Relaxed structures from a DFT study of interstitial H near the interface of pseudomorphic Al0.25Ga0.75N on GaN(0001)

They can include metastable forms and reference structures, such as a clean host or a free molecule. Learned potentials proposed many of the starting structures, and made any amorphous part.

A periodic cell (Al20Ga140HN160, net moment 1 μB), relaxed in r2SCAN:
321
Lattice="12.7344 0 0 0 11.0283 0 0 0 25.7721" pbc="T T T"
N 0 1.84 0.708
N 3.182 1.84 0.66
N 6.369 1.842 0.706
N 9.551 1.838 0.662
N 1.59 4.594 0.706
N 4.777 4.594 0.705
N 7.958 4.594 0.706
N 11.144 4.595 0.707
N -0.001 7.354 0.66
N 3.183 7.354 0.705
N 6.368 7.353 0.66
N 9.552 7.356 0.706
N 1.592 10.11 0.706
N 4.774 10.11 0.705
N 7.962 10.11 0.706
N 11.141 10.109 0.708
Ga 1.597 0.923 1.333
Ga 4.77 0.926 1.328
Ga 7.964 0.923 1.333
Ga 11.137 0.922 1.333
Ga 0 3.676 1.344
Ga 3.183 3.672 1.332
Ga 6.367 3.677 1.344
Ga 9.551 3.67 1.333
Ga 1.584 6.436 1.328
Ga 4.78 6.436 1.328
Ga 7.956 6.436 1.328
Ga 11.148 6.437 1.332
Ga 0 9.185 1.333
Ga 3.183 9.192 1.339
Ga 6.368 9.186 1.328
Ga 9.551 9.191 1.344
N 1.594 0.921 3.289
N 4.773 0.928 3.282
N 7.96 0.921 3.289
N 11.141 0.92 3.289
N -0.001 3.675 3.296
N 3.183 3.677 3.288
N 6.367 3.679 3.296
N 9.551 3.673 3.289
N 1.585 6.432 3.281
N 4.777 6.435 3.282
N 7.962 6.432 3.281
N 11.144 6.434 3.288
N 0 9.189 3.289
N 3.183 9.192 3.29
N 6.368 9.19 3.282
N 9.55 9.191 3.297
Ga 0 1.837 3.927
Ga 3.184 1.841 3.929
Ga 6.367 1.84 3.926
Ga 9.551 1.838 3.93
Ga 1.591 4.596 3.925
Ga 4.775 4.599 3.926
Ga 7.961 4.596 3.925
Ga 11.142 4.596 3.926
Ga 3.18 7.35 3.911
Ga -0.001 7.353 3.929
Ga 6.371 7.351 3.915
Ga 9.551 7.352 3.925
Ga 1.593 10.11 3.927
Ga 4.776 10.116 3.912
Ga 7.957 10.11 3.927
Ga 11.143 10.11 3.927
N 0 1.836 5.883
N 3.182 1.844 5.884
N 6.37 1.844 5.882
N 9.551 1.836 5.885
N 1.589 4.593 5.882
N 4.775 4.6 5.884
N 7.963 4.593 5.882
N 11.142 4.595 5.882
N 3.161 7.34 5.858
N 6.389 7.341 5.861
N 9.555 7.353 5.881
N 12.731 7.353 5.883
N 1.595 10.109 5.884
N 4.776 10.137 5.859
N 7.956 10.109 5.884
N 11.143 10.109 5.883
Ga 1.593 0.919 6.52
Ga 4.776 0.93 6.517
Ga 7.957 0.919 6.52
Ga 11.143 0.918 6.52
Ga 3.183 3.681 6.52
Ga 6.368 3.681 6.52
Ga 9.552 3.674 6.519
Ga 12.733 3.674 6.519
Ga 1.584 6.429 6.517
Ga 4.775 6.444 6.515
Ga 7.967 6.43 6.517
Ga 11.142 6.433 6.52
Ga 0.001 9.191 6.52
Ga 3.192 9.187 6.515
Ga 6.359 9.187 6.515
Ga 9.55 9.191 6.519
H 4.773 8.273 7.358
N 1.588 0.922 8.475
N 4.776 0.92 8.474
N 7.962 0.922 8.475
N 11.143 0.92 8.476
N -0.001 3.678 8.477
N 3.181 3.673 8.476
N 6.369 3.673 8.478
N 9.552 3.679 8.475
N 1.591 6.433 8.474
N 4.775 6.414 8.495
N 7.96 6.433 8.474
N 11.142 6.434 8.475
N 3.166 9.201 8.497
N 6.384 9.201 8.495
N 9.554 9.191 8.477
N 12.731 9.191 8.475
Ga 3.182 1.836 9.111
Ga 6.369 1.835 9.113
Ga 9.553 1.842 9.111
Ga 12.733 1.841 9.113
Ga 1.593 4.596 9.113
Ga 4.774 4.579 9.121
Ga 7.96 4.596 9.113
Ga 11.141 4.598 9.113
Ga 3.179 7.349 9.122
Ga 0 7.353 9.111
Ga 6.372 7.35 9.119
Ga 9.551 7.352 9.113
Ga 1.576 10.119 9.121
Ga 4.777 10.116 9.122
Ga 7.973 10.119 9.121
Ga 11.144 10.111 9.113
N -0.001 1.837 11.069
N 3.183 1.838 11.065
N 6.368 1.835 11.07
N 9.551 1.84 11.064
N 1.594 4.597 11.069
N 4.773 4.593 11.076
N 7.961 4.597 11.069
N 11.14 4.598 11.069
N 3.183 7.35 11.075
N 0 7.353 11.064
N 6.368 7.352 11.069
N 9.551 7.351 11.069
N 1.586 10.114 11.076
N 4.778 10.112 11.075
N 7.96 10.113 11.075
N 11.145 10.112 11.07
Ga 1.592 0.923 11.711
Ga 4.774 0.922 11.711
Ga 7.962 0.923 11.711
Ga 11.141 0.921 11.709
Ga -0.001 3.678 11.697
Ga 3.182 3.673 11.711
Ga 6.369 3.675 11.7
Ga 9.551 3.676 11.708
Ga 1.589 6.434 11.711
Ga 4.777 6.433 11.71
Ga 7.959 6.434 11.71
Ga 11.144 6.435 11.708
Ga 3.182 9.192 11.698
Ga 6.369 9.19 11.71
Ga 9.553 9.191 11.7
Ga 12.732 9.189 11.711
N -0.001 3.677 13.644
N 6.368 3.676 13.646
N 3.183 9.191 13.645
N 9.551 9.191 13.646
N 1.623 0.939 13.67
N 4.744 0.938 13.67
N 7.99 0.939 13.67
N 11.111 0.938 13.668
N 3.183 3.641 13.67
N 9.551 3.641 13.668
N 1.56 6.452 13.669
N 4.806 6.452 13.669
N 7.929 6.451 13.669
N 11.174 6.452 13.668
N -0.001 9.155 13.67
N 6.367 9.155 13.669
Ga 0 1.84 14.285
Al 3.183 1.839 14.274
Ga 6.367 1.839 14.287
Al 9.551 1.839 14.273
Ga 1.591 4.596 14.286
Ga 4.776 4.595 14.285
Ga 7.959 4.596 14.286
Ga 11.143 4.596 14.285
Al 0 7.353 14.273
Ga 3.184 7.353 14.285
Al 6.367 7.353 14.272
Ga 9.551 7.353 14.286
Ga 1.592 10.11 14.285
Ga 4.775 10.11 14.285
Ga 7.96 10.11 14.285
Ga 11.142 10.11 14.286
N 3.184 1.839 16.167
N 9.551 1.839 16.166
N 0 1.875 16.241
N 6.367 1.875 16.242
N 1.561 4.578 16.241
N 4.806 4.578 16.241
N 7.928 4.578 16.241
N 11.174 4.578 16.241
N 0 7.353 16.166
N 3.184 7.389 16.241
N 6.367 7.353 16.166
N 9.551 7.389 16.241
N 1.623 10.092 16.241
N 4.744 10.092 16.241
N 7.99 10.092 16.241
N 11.112 10.092 16.241
Ga 1.598 0.923 16.846
Ga 4.769 0.923 16.846
Ga 7.965 0.923 16.845
Ga 11.136 0.924 16.846
Al 0 3.677 16.841
Ga 3.184 3.67 16.846
Al 6.367 3.677 16.841
Ga 9.551 3.67 16.846
Ga 1.586 6.438 16.845
Ga 4.782 6.438 16.845
Ga 7.953 6.438 16.845
Ga 11.149 6.437 16.846
Ga 0 9.184 16.845
Al 3.183 9.191 16.841
Ga 6.367 9.184 16.845
Al 9.551 9.191 16.841
N 0 3.677 18.732
N 6.367 3.677 18.732
N 3.183 9.191 18.732
N 9.551 9.191 18.732
N 1.625 0.939 18.802
N 4.742 0.939 18.802
N 7.992 0.939 18.802
N 11.11 0.939 18.802
N 3.183 3.639 18.802
N 9.551 3.639 18.802
N 1.559 6.453 18.802
N 4.808 6.453 18.801
N 7.926 6.453 18.802
N 11.176 6.453 18.802
N 0 9.153 18.802
N 6.367 9.153 18.801
Ga 0 1.846 19.407
Al 3.184 1.839 19.405
Ga 6.367 1.845 19.406
Al 9.551 1.839 19.405
Ga 1.586 4.593 19.406
Ga 4.781 4.593 19.406
Ga 7.953 4.593 19.406
Ga 11.148 4.593 19.407
Al 0 7.353 19.405
Ga 3.184 7.36 19.406
Al 6.367 7.353 19.405
Ga 9.551 7.36 19.406
Ga 1.597 10.107 19.406
Ga 4.77 10.107 19.406
Ga 7.965 10.107 19.406
Ga 11.137 10.107 19.406
N 3.184 1.839 21.293
N 9.551 1.839 21.294
N 0 7.353 21.294
N 6.367 7.353 21.293
N 0 1.877 21.363
N 6.367 1.877 21.363
N 1.559 4.577 21.363
N 4.808 4.577 21.363
N 7.926 4.577 21.363
N 11.175 4.577 21.363
N 3.184 7.391 21.363
N 9.551 7.391 21.363
N 1.625 10.091 21.363
N 4.742 10.091 21.363
N 7.992 10.091 21.363
N 11.11 10.091 21.363
Ga 1.598 0.924 21.968
Ga 4.769 0.924 21.967
Ga 7.966 0.924 21.968
Ga 11.136 0.923 21.968
Al 0 3.677 21.969
Ga 3.183 3.669 21.967
Al 6.367 3.677 21.968
Ga 9.551 3.669 21.968
Ga 1.585 6.438 21.967
Ga 4.782 6.438 21.967
Ga 7.953 6.438 21.967
Ga 11.149 6.438 21.968
Ga 0 9.184 21.968
Al 3.183 9.191 21.968
Ga 6.367 9.184 21.967
Al 9.551 9.191 21.968
N 1.626 0.94 23.923
N 4.74 0.941 23.923
N 7.994 0.94 23.923
N 11.108 0.94 23.924
N 3.183 3.637 23.923
N 9.551 3.636 23.924
N -0.001 3.676 23.861
N 6.367 3.677 23.86
N 1.556 6.454 23.923
N 4.81 6.454 23.923
N 7.925 6.454 23.923
N 11.177 6.454 23.923
N 0 9.151 23.923
N 3.183 9.191 23.86
N 6.367 9.151 23.923
N 9.551 9.191 23.86
Ga 0 1.843 24.527
Al 3.183 1.839 24.535
Ga 6.368 1.844 24.526
Al 9.551 1.839 24.536
Ga 1.588 4.593 24.526
Ga 4.779 4.593 24.526
Ga 7.955 4.593 24.526
Ga 11.146 4.594 24.527
Al 0 7.353 24.535
Ga 3.183 7.357 24.525
Al 6.368 7.353 24.534
Ga 9.551 7.358 24.526
Ga 1.595 10.108 24.526
Ga 4.772 10.108 24.525
Ga 7.963 10.108 24.526
Ga 11.139 10.108 24.527

A periodic cell (Al20Ga140HN160, charge +1), relaxed in r2SCAN:
321
Lattice="12.7344 0 0 0 11.0283 0 0 0 25.7721" pbc="T T T"
N 0 1.839 0.706
N 3.183 1.835 0.66
N 6.367 1.837 0.705
N 9.551 1.837 0.661
N 1.589 4.593 0.704
N 4.777 4.592 0.709
N 7.959 4.593 0.704
N 11.144 4.594 0.705
N -0.001 7.352 0.66
N 3.183 7.353 0.709
N 6.367 7.352 0.663
N 9.552 7.354 0.705
N 1.593 10.107 0.706
N 4.774 10.108 0.706
N 7.962 10.107 0.706
N 11.141 10.108 0.706
Ga 1.595 0.92 1.325
Ga 4.77 0.92 1.325
Ga 7.965 0.92 1.325
Ga 11.137 0.921 1.325
Ga 3.18 3.667 1.318
Ga 6.371 3.672 1.33
Ga 9.552 3.669 1.324
Ga 12.733 3.675 1.336
Ga 1.584 6.434 1.321
Ga 4.78 6.435 1.323
Ga 7.957 6.434 1.321
Ga 11.148 6.435 1.325
Ga -0.001 9.184 1.325
Ga 3.183 9.192 1.334
Ga 6.368 9.186 1.323
Ga 9.552 9.19 1.337
N 1.592 0.917 3.286
N 4.773 0.916 3.288
N 7.963 0.917 3.286
N 11.14 0.918 3.285
N 3.177 3.666 3.28
N 6.373 3.668 3.287
N 9.552 3.672 3.285
N 12.733 3.674 3.292
N 1.585 6.431 3.282
N 4.777 6.429 3.292
N 7.962 6.431 3.282
N 11.144 6.432 3.285
N -0.001 9.186 3.286
N 3.183 9.191 3.292
N 6.368 9.189 3.285
N 9.551 9.188 3.293
Ga 3.181 1.831 3.918
Ga 6.37 1.83 3.914
Ga 9.552 1.836 3.92
Ga 12.733 1.835 3.916
Ga 1.589 4.593 3.912
Ga 4.774 4.575 3.883
Ga 7.964 4.593 3.912
Ga 11.142 4.594 3.916
Ga 3.173 7.353 3.897
Ga 6.378 7.354 3.901
Ga 9.554 7.351 3.916
Ga 12.731 7.352 3.919
Ga 1.587 10.108 3.916
Ga 4.776 10.107 3.918
Ga 7.962 10.108 3.916
Ga 11.143 10.109 3.917
N 0 1.836 5.876
N 3.183 1.831 5.879
N 6.368 1.83 5.877
N 9.551 1.836 5.878
N 1.59 4.594 5.875
N 4.775 4.555 5.855
N 7.961 4.594 5.875
N 11.142 4.594 5.876
N 3.18 7.344 5.869
N 6.37 7.345 5.871
N 0 7.352 5.879
N 9.551 7.351 5.877
N 1.591 10.105 5.879
N 4.776 10.101 5.884
N 7.96 10.105 5.879
N 11.143 10.108 5.878
Ga 4.775 6.383 6.354
Ga 1.587 0.917 6.508
Ga 4.776 0.915 6.51
Ga 7.963 0.917 6.508
Ga 11.143 0.918 6.511
Ga 3.171 3.665 6.497
Ga 6.38 3.665 6.496
Ga 9.555 3.673 6.509
Ga 12.73 3.673 6.509
Ga 1.584 6.429 6.505
Ga 7.967 6.429 6.505
Ga 11.142 6.431 6.508
Ga 3.176 9.19 6.505
Ga 6.374 9.19 6.505
Ga 9.554 9.189 6.512
Ga 12.731 9.19 6.512
H 4.776 7.545 8.086
N 4.775 6.572 8.424
N 1.595 0.93 8.466
N 4.776 0.923 8.47
N 7.956 0.931 8.466
N 11.143 0.922 8.468
N 3.187 3.705 8.46
N 6.364 3.705 8.462
N 9.552 3.676 8.467
N 12.733 3.676 8.469
N 1.564 6.427 8.467
N 7.988 6.427 8.467
N 11.143 6.431 8.465
N 0.001 9.195 8.471
N 3.183 9.18 8.478
N 6.367 9.181 8.476
N 9.55 9.195 8.473
Ga 3.183 1.842 9.106
Ga 6.368 1.841 9.108
Ga 9.555 1.841 9.107
Ga 12.73 1.84 9.11
Ga 4.774 4.539 9.122
Ga 1.575 4.594 9.115
Ga 7.978 4.594 9.115
Ga 11.142 4.596 9.11
Ga 9.575 7.359 9.113
Ga 12.711 7.36 9.111
Ga 1.584 10.127 9.11
Ga 4.777 10.119 9.123
Ga 7.965 10.127 9.11
Ga 11.144 10.118 9.111
Ga 3.047 7.377 9.188
Ga 6.504 7.379 9.186
N 4.773 4.628 11.042
N 0 1.842 11.062
N 9.551 1.845 11.057
N 3.186 1.854 11.054
N 6.365 1.851 11.059
N 1.592 4.605 11.065
N 7.964 4.605 11.065
N 11.14 4.604 11.064
N -0.001 7.36 11.061
N 3.171 7.358 11.096
N 6.38 7.361 11.091
N 9.552 7.358 11.066
N 1.591 10.121 11.063
N 4.778 10.119 11.071
N 7.956 10.121 11.063
N 11.145 10.117 11.064
Ga 1.592 0.932 11.709
Ga 4.774 0.934 11.71
Ga 7.962 0.932 11.709
Ga 11.141 0.926 11.709
Ga 3.177 3.687 11.71
Ga 6.374 3.688 11.698
Ga 9.555 3.678 11.711
Ga 12.73 3.679 11.7
Ga 1.571 6.434 11.733
Ga 7.977 6.434 11.734
Ga 11.144 6.44 11.714
Ga 4.777 6.453 11.721
Ga 3.18 9.213 11.715
Ga 6.371 9.211 11.726
Ga 9.552 9.2 11.7
Ga 12.733 9.198 11.711
N 0 3.683 13.641
N 6.364 3.688 13.636
N 3.183 9.2 13.649
N 9.55 9.198 13.642
N 1.624 0.946 13.663
N 4.745 0.946 13.663
N 7.989 0.946 13.663
N 11.111 0.944 13.664
N 9.55 3.647 13.665
N 3.187 3.651 13.659
N 1.558 6.457 13.677
N 4.806 6.46 13.666
N 7.931 6.457 13.676
N 11.174 6.458 13.667
N 0.001 9.162 13.666
N 6.367 9.164 13.672
Ga -0.001 1.845 14.287
Al 3.184 1.847 14.273
Ga 6.367 1.847 14.287
Al 9.551 1.845 14.274
Ga 1.59 4.599 14.293
Ga 4.776 4.604 14.292
Ga 7.96 4.599 14.293
Ga 11.143 4.602 14.29
Ga 3.182 7.362 14.294
Al 6.369 7.361 14.28
Ga 9.554 7.362 14.294
Al 12.731 7.361 14.28
Ga 1.589 10.119 14.291
Ga 4.775 10.12 14.294
Ga 7.962 10.119 14.291
Ga 11.142 10.117 14.288
N 3.184 1.846 16.162
N 9.551 1.844 16.163
N 0 1.88 16.238
N 6.367 1.881 16.237
N 1.561 4.582 16.241
N 4.806 4.584 16.24
N 7.927 4.582 16.241
N 11.173 4.583 16.24
N -0.001 7.359 16.168
N 3.184 7.394 16.242
N 6.367 7.359 16.167
N 9.551 7.395 16.243
N 1.622 10.099 16.241
N 4.744 10.099 16.242
N 7.99 10.098 16.241
N 11.111 10.097 16.239
Ga 1.598 0.93 16.849
Ga 4.769 0.93 16.849
Ga 7.965 0.93 16.849
Ga 11.136 0.928 16.848
Al -0.001 3.681 16.844
Al 6.367 3.682 16.846
Ga 9.551 3.674 16.849
Ga 1.585 6.442 16.85
Ga 7.953 6.442 16.85
Al 3.183 9.197 16.846
Al 9.551 9.197 16.846
Ga 3.184 3.675 16.851
Ga 4.782 6.444 16.852
Ga 11.149 6.442 16.851
Ga -0.001 9.19 16.85
Ga 6.367 9.19 16.85
N 0 3.681 18.732
N 6.367 3.681 18.733
N 3.183 9.195 18.733
N 9.55 9.195 18.733
N 1.625 0.943 18.801
N 4.742 0.943 18.802
N 7.992 0.943 18.801
N 11.11 0.943 18.801
N 3.184 3.643 18.802
N 9.55 3.642 18.802
N 1.559 6.456 18.802
N 4.808 6.457 18.803
N 7.926 6.456 18.802
N 11.175 6.457 18.803
N 0 9.157 18.802
N 6.367 9.157 18.802
Ga 0 1.849 19.408
Al 3.184 1.842 19.407
Ga 6.367 1.849 19.409
Al 9.551 1.842 19.407
Ga 1.586 4.596 19.409
Ga 4.781 4.596 19.41
Ga 7.953 4.596 19.409
Ga 11.148 4.596 19.409
Al 0 7.357 19.407
Ga 3.183 7.363 19.409
Al 6.367 7.357 19.408
Ga 9.551 7.363 19.409
Ga 1.597 10.111 19.409
Ga 4.769 10.11 19.409
Ga 7.965 10.111 19.409
Ga 11.137 10.111 19.409
N 3.184 1.841 21.295
N 9.551 1.841 21.294
N 0 7.355 21.295
N 6.367 7.355 21.295
N 0 1.879 21.364
N 6.367 1.879 21.364
N 1.559 4.579 21.365
N 4.808 4.579 21.365
N 7.926 4.579 21.365
N 11.175 4.579 21.364
N 3.184 7.393 21.365
N 9.551 7.393 21.364
N 1.625 10.093 21.364
N 4.742 10.093 21.364
N 7.992 10.093 21.364
N 11.11 10.093 21.364
Ga 1.598 0.925 21.967
Ga 4.769 0.925 21.967
Ga 7.966 0.925 21.967
Ga 11.136 0.925 21.967
Al 0 3.678 21.968
Ga 3.183 3.671 21.968
Al 6.367 3.678 21.969
Ga 9.551 3.671 21.967
Ga 1.585 6.439 21.967
Ga 4.782 6.44 21.968
Ga 7.953 6.439 21.967
Ga 11.149 6.439 21.967
Ga 0 9.185 21.967
Al 3.183 9.193 21.968
Ga 6.367 9.185 21.968
Al 9.551 9.193 21.968
N 1.626 0.94 23.924
N 4.741 0.94 23.924
N 7.994 0.94 23.924
N 11.108 0.94 23.924
N 3.184 3.636 23.925
N 9.551 3.636 23.923
N -0.001 3.677 23.86
N 6.367 3.677 23.862
N 1.557 6.454 23.925
N 4.81 6.454 23.926
N 7.924 6.454 23.925
N 11.177 6.454 23.923
N 0 9.151 23.924
N 3.183 9.191 23.862
N 6.367 9.151 23.925
N 9.551 9.191 23.861
Ga 0 1.843 24.523
Al 3.183 1.838 24.531
Ga 6.367 1.842 24.522
Al 9.551 1.839 24.532
Ga 1.587 4.594 24.521
Ga 4.779 4.593 24.523
Ga 7.956 4.594 24.521
Ga 11.146 4.594 24.522
Al -0.001 7.353 24.531
Ga 3.183 7.357 24.523
Al 6.367 7.353 24.533
Ga 9.552 7.358 24.522
Ga 1.595 10.108 24.522
Ga 4.772 10.108 24.522
Ga 7.963 10.108 24.522
Ga 11.139 10.108 24.523

A periodic cell (Al20Ga140HN160, charge +1), relaxed in r2SCAN:
321
Lattice="12.7344 0 0 0 11.0283 0 0 0 25.7721" pbc="T T T"
N 0.004 1.838 0.71
N 3.186 1.835 0.666
N 6.37 1.837 0.71
N 9.556 1.835 0.664
N 1.593 4.592 0.711
N 4.779 4.587 0.707
N 7.962 4.585 0.704
N 11.148 4.593 0.71
N 6.373 7.349 0.67
N 0.006 7.351 0.665
N 3.185 7.353 0.71
N 9.562 7.356 0.704
N 1.599 10.105 0.712
N 4.776 10.108 0.71
N 7.969 10.11 0.706
N 11.147 10.107 0.71
Ga 1.599 0.919 1.33
Ga 4.773 0.922 1.327
Ga 7.969 0.923 1.327
Ga 11.143 0.92 1.329
Ga 0.003 3.673 1.341
Ga 3.183 3.666 1.328
Ga 6.369 3.671 1.336
Ga 9.558 3.666 1.325
Ga 1.589 6.433 1.328
Ga 4.775 6.427 1.31
Ga 7.974 6.425 1.296
Ga 11.156 6.434 1.326
Ga 0.005 9.183 1.329
Ga 3.187 9.188 1.342
Ga 6.373 9.194 1.31
Ga 9.558 9.191 1.336
N 1.596 0.916 3.291
N 4.778 0.917 3.291
N 7.965 0.92 3.289
N 11.145 0.919 3.289
N 0.002 3.674 3.297
N 3.184 3.67 3.29
N 6.369 3.673 3.296
N 9.555 3.671 3.288
N 1.595 6.431 3.292
N 4.783 6.426 3.282
N 7.992 6.415 3.268
N 11.152 6.434 3.288
N 0.006 9.187 3.29
N 3.193 9.185 3.304
N 6.378 9.186 3.282
N 9.557 9.191 3.295
Ga 6.41 7.327 3.776
Ga 0.003 1.836 3.925
Ga 3.183 1.833 3.925
Ga 6.371 1.833 3.923
Ga 9.558 1.836 3.924
Ga 1.593 4.591 3.925
Ga 4.774 4.585 3.918
Ga 7.965 4.58 3.91
Ga 11.146 4.595 3.921
Ga 3.183 7.344 3.919
Ga 0.006 7.353 3.925
Ga 9.569 7.356 3.909
Ga 1.596 10.107 3.926
Ga 4.783 10.113 3.918
Ga 7.969 10.113 3.917
Ga 11.152 10.112 3.923
H 5.404 7.914 5.517
N 6.248 7.419 5.838
N 0 1.84 5.882
N 3.178 1.826 5.882
N 6.369 1.835 5.883
N 9.554 1.855 5.881
N 1.588 4.595 5.884
N 4.763 4.561 5.881
N 7.935 4.614 5.874
N 11.135 4.605 5.88
N 3.193 7.342 5.89
N 9.525 7.366 5.874
N 12.726 7.357 5.882
N 1.599 10.103 5.885
N 4.793 10.1 5.89
N 7.986 10.134 5.881
N 11.148 10.115 5.882
Ga 1.585 0.913 6.524
Ga 4.769 0.925 6.524
Ga 7.973 0.947 6.527
Ga 11.145 0.926 6.523
Ga 3.159 3.651 6.526
Ga 6.359 3.662 6.53
Ga 9.552 3.685 6.521
Ga 12.727 3.677 6.522
Ga 1.575 6.432 6.523
Ga 8.011 6.406 6.538
Ga 11.141 6.437 6.521
Ga 0.002 9.195 6.524
Ga 3.181 9.191 6.538
Ga 9.566 9.206 6.529
Ga 4.683 6.322 6.601
Ga 6.421 9.323 6.602
N 1.586 0.919 8.476
N 4.772 0.921 8.476
N 7.957 0.925 8.478
N 11.137 0.925 8.475
N 3.176 3.675 8.478
N 6.359 3.677 8.48
N 9.539 3.688 8.471
N 12.726 3.681 8.476
N 1.584 6.436 8.475
N 4.763 6.423 8.508
N 7.934 6.448 8.456
N 11.129 6.44 8.471
N 3.183 9.19 8.487
N 6.372 9.205 8.509
N 9.548 9.198 8.479
N 12.731 9.194 8.476
Ga 3.175 1.837 9.121
Ga 6.364 1.836 9.125
Ga 9.55 1.848 9.119
Ga 12.73 1.841 9.119
Ga 1.584 4.597 9.121
Ga 4.764 4.576 9.145
Ga 7.949 4.596 9.121
Ga 11.136 4.601 9.118
Ga 3.163 7.356 9.137
Ga 6.353 7.36 9.13
Ga 9.546 7.363 9.121
Ga 12.725 7.357 9.117
Ga 1.584 10.113 9.124
Ga 4.763 10.121 9.138
Ga 7.973 10.126 9.146
Ga 11.146 10.118 9.122
N 3.18 1.839 11.068
N 6.364 1.838 11.074
N 9.547 1.844 11.066
N 12.731 1.838 11.07
N 1.589 4.599 11.072
N 4.768 4.595 11.084
N 7.955 4.604 11.067
N 11.135 4.601 11.068
N 3.177 7.352 11.08
N 6.361 7.356 11.068
N 9.542 7.352 11.067
N 12.728 7.355 11.065
N 1.586 10.113 11.073
N 4.773 10.114 11.081
N 7.956 10.116 11.085
N 11.141 10.114 11.072
Ga 1.588 0.922 11.718
Ga 4.769 0.925 11.723
Ga 7.959 0.928 11.723
Ga 11.138 0.924 11.716
Ga 3.174 3.674 11.723
Ga 6.365 3.677 11.711
Ga 9.547 3.68 11.716
Ga 12.729 3.679 11.704
Ga 1.581 6.435 11.72
Ga 4.77 6.435 11.723
Ga 7.952 6.438 11.721
Ga 11.138 6.437 11.715
Ga 3.177 9.194 11.713
Ga 6.364 9.193 11.723
Ga 9.551 9.193 11.711
Ga 12.73 9.191 11.717
N 12.73 3.679 13.647
N 1.62 0.939 13.672
N 4.742 0.94 13.675
N 7.987 0.94 13.675
N 11.108 0.939 13.671
N 3.179 3.642 13.675
N 9.547 3.644 13.67
N 6.365 3.678 13.651
N 1.557 6.453 13.673
N 4.803 6.453 13.674
N 7.924 6.454 13.672
N 11.169 6.454 13.669
N 3.18 9.192 13.652
N 6.364 9.156 13.674
N 9.549 9.191 13.65
N 12.731 9.156 13.671
Al 3.18 1.84 14.282
Ga 6.365 1.841 14.297
Al 9.549 1.841 14.28
Ga 12.731 1.841 14.292
Ga 1.587 4.596 14.294
Ga 4.772 4.596 14.295
Ga 7.956 4.597 14.295
Ga 11.14 4.598 14.292
Ga 3.179 7.354 14.295
Al 6.364 7.354 14.283
Ga 9.548 7.354 14.295
Al 12.73 7.354 14.28
Ga 1.588 10.112 14.294
Ga 4.772 10.111 14.296
Ga 7.958 10.112 14.294
Ga 11.14 10.112 14.293
N 3.182 1.839 16.172
N 9.55 1.84 16.171
N 6.366 1.875 16.248
N 12.733 1.875 16.245
N 1.559 4.578 16.246
N 4.805 4.579 16.247
N 7.927 4.579 16.247
N 11.172 4.579 16.244
N 3.182 7.389 16.247
N 6.366 7.353 16.172
N 9.549 7.389 16.246
N 12.732 7.354 16.17
N 1.621 10.093 16.246
N 4.743 10.092 16.247
N 7.989 10.093 16.246
N 11.11 10.093 16.245
Al 6.366 3.678 16.849
Al 12.733 3.677 16.847
Al 3.182 9.191 16.848
Al 9.55 9.192 16.848
Ga 1.596 0.924 16.852
Ga 4.768 0.924 16.853
Ga 7.965 0.924 16.852
Ga 11.135 0.924 16.852
Ga 3.182 3.67 16.852
Ga 9.55 3.671 16.852
Ga 1.584 6.438 16.852
Ga 4.78 6.438 16.853
Ga 7.951 6.438 16.853
Ga 11.148 6.438 16.852
Ga 6.366 9.184 16.853
Ga 12.733 9.184 16.852
N 0 3.676 18.737
N 6.367 3.677 18.739
N 3.183 9.191 18.738
N 9.551 9.191 18.738
N 1.625 0.939 18.807
N 4.742 0.938 18.808
N 7.992 0.939 18.807
N 11.11 0.939 18.806
N 3.183 3.638 18.807
N 9.551 3.639 18.807
N 1.559 6.452 18.807
N 4.808 6.453 18.808
N 7.926 6.453 18.808
N 11.176 6.453 18.807
N 0 9.152 18.807
N 6.367 9.152 18.808
Ga 0 1.845 19.411
Al 3.184 1.838 19.41
Ga 6.367 1.845 19.41
Al 9.552 1.838 19.409
Ga 1.586 4.592 19.41
Ga 4.781 4.592 19.411
Ga 7.954 4.592 19.411
Ga 11.149 4.592 19.41
Al 0 7.353 19.409
Ga 3.184 7.359 19.411
Al 6.367 7.353 19.411
Ga 9.551 7.359 19.411
Ga 1.597 10.107 19.411
Ga 4.77 10.106 19.411
Ga 7.965 10.106 19.411
Ga 11.137 10.107 19.41
N 3.185 1.837 21.299
N 9.553 1.837 21.298
N 0.002 7.352 21.299
N 6.369 7.352 21.301
N 0.002 1.876 21.369
N 6.369 1.875 21.368
N 1.56 4.576 21.369
N 4.809 4.576 21.37
N 7.928 4.575 21.37
N 11.178 4.576 21.368
N 3.185 7.39 21.37
N 9.553 7.39 21.369
N 1.626 10.09 21.369
N 4.744 10.09 21.37
N 7.993 10.09 21.369
N 11.112 10.09 21.368
Ga 1.599 0.922 21.97
Ga 4.77 0.922 21.969
Ga 7.967 0.923 21.968
Ga 11.138 0.922 21.969
Al 0.002 3.675 21.97
Ga 3.184 3.668 21.969
Al 6.368 3.675 21.969
Ga 9.553 3.668 21.968
Ga 1.587 6.436 21.969
Ga 4.783 6.436 21.97
Ga 7.955 6.436 21.969
Ga 11.152 6.436 21.968
Ga 0.002 9.182 21.969
Al 3.185 9.19 21.97
Ga 6.369 9.183 21.97
Al 9.553 9.19 21.969
N 1.629 0.937 23.929
N 4.743 0.938 23.928
N 7.997 0.939 23.927
N 11.111 0.938 23.928
N 3.185 3.634 23.928
N 9.555 3.634 23.927
N 0.003 3.675 23.865
N 6.369 3.673 23.863
N 1.56 6.451 23.928
N 4.813 6.452 23.931
N 7.928 6.452 23.93
N 11.182 6.452 23.927
N 0.004 9.149 23.928
N 6.37 9.149 23.931
N 3.186 9.189 23.865
N 9.555 9.191 23.863
Ga 0.003 1.841 24.526
Al 3.185 1.836 24.535
Ga 6.37 1.84 24.524
Al 9.555 1.836 24.533
Ga 1.59 4.591 24.525
Ga 4.78 4.589 24.521
Ga 7.959 4.587 24.518
Ga 11.15 4.592 24.524
Al 0.004 7.351 24.534
Ga 3.185 7.356 24.523
Al 6.37 7.351 24.533
Ga 9.558 7.357 24.518
Ga 1.598 10.106 24.526
Ga 4.773 10.107 24.523
Ga 7.968 10.108 24.52
Ga 11.144 10.107 24.524
